Mn3Ni2 (P4/mmm)

The starting structure is a guess, made by putting other elements into another crystal's structure, and relaxing or resizing it with learned potentials.

Structure relaxed by r2SCAN in a DFT program. Also run on that structure: the hybrid HSE06. Relaxed separately: the machine-learned potential PET-OMat-S.

Computing times, on virtual CPUs of a shared AMD EPYC server
Method | k-points | One run
r2SCAN | 12×12×2 | 2.4 min on 1 CPU
r2SCAN+rVV10 | 12×12×2 | 92 s on 1 CPU
HSE06 | 11×11×2 | 59 s on 12 CPUs
HSEsol | 11×11×2 | 43 s on 12 CPUs
PET-OMat-S | n/a | under 1 s on 1 CPU
PBEsol+DMFT (w2dynamics) | 12×12×2 | not given
One run is the wall time to compute the 10-atom cell from scratch, at fixed geometry with those k-points, plus any analysis of its bands, orbitals and charges, which differs between methods. DMFT's k-points and times are for primitive cells, which can have fewer atoms, and one run covers its bands and all the iterations of its loop.

r2SCAN tends to overstate a metal's moments. The formation energy's elemental references include antiferromagnetic fcc Mn. HSE06 tends to make a metal's bands too wide and its moments too large, so a GGA is often nearer to measurement. Bulk Mn3Ni2 was computed with parallel spins. At its relaxed geometry under PBEsol, one antiparallel start ends within 15 meV per magnetic atom, so the true order is left open. That test may not hold for r2SCAN, which finds much larger moments.

The crystal is tetragonal (P4/mmm). Its primitive cell in extended XYZ format, in Å:
10
Lattice="2.9049 0 0 0 2.9049 0 0 0 15.3197" pbc="T T T"
Mn 0 0 0
Mn 1.452 1.452 7.66
Mn 0 0 2.936
Mn 0 0 12.384
Mn 0 0 5.883
Mn 0 0 9.437
Ni 1.452 1.452 1.463
Ni 1.452 1.452 13.857
Ni 1.452 1.452 4.388
Ni 1.452 1.452 10.931

Property | r2SCAN | HSE06 | PET-OMat-S
Formation energy (eV/atom) | −0.196 | n/a | −0.032
Spin moment per atom (μB) | 2.64 | 2.81 | n/a
Volume per atom (Å³) | 12.93 | n/a | 12.33
Bulk modulus (GPa) | n/a | n/a | 127

It has no band gap in r2SCAN, and the states at the Fermi level are mainly Mn d and Ni d. It has none in HSE06 or HSEsol either. The force field MEAM has no result, as it relaxes the parent to another structure. Dynamical mean-field theory (PBEsol+DMFT in w2dynamics; U = 6 eV and J = 0.76 eV on Mn d; U = 8.5 eV and J = 0.93 eV on Ni d) describes the paramagnet at 600 K. Such results depend on U and J. The paramagnet is a bad metal, in which d electrons of Mn scatter too strongly to form quasiparticles, so it has no mass enhancement. It has unscreened d moments of up to 3.6 μB.

At 0 K, PBEsol in a DFT program finds no imaginary vibration at the zone centre.